Relaxed structures: bilayer Sb2Se3

The layers stand free in vacuum.

One layer alone (Sb2Se3), relaxed in r2SCAN+rVV10:
5
Lattice="4.0224 0 0 -2.0112 3.4835 0 0 0 32.4" pbc="T T F"
Se 0 2.322 17.623
Sb 2.011 1.161 19.165
Se 0 0 21.05
Sb 0 2.322 22.937
Se 2.011 1.161 24.479
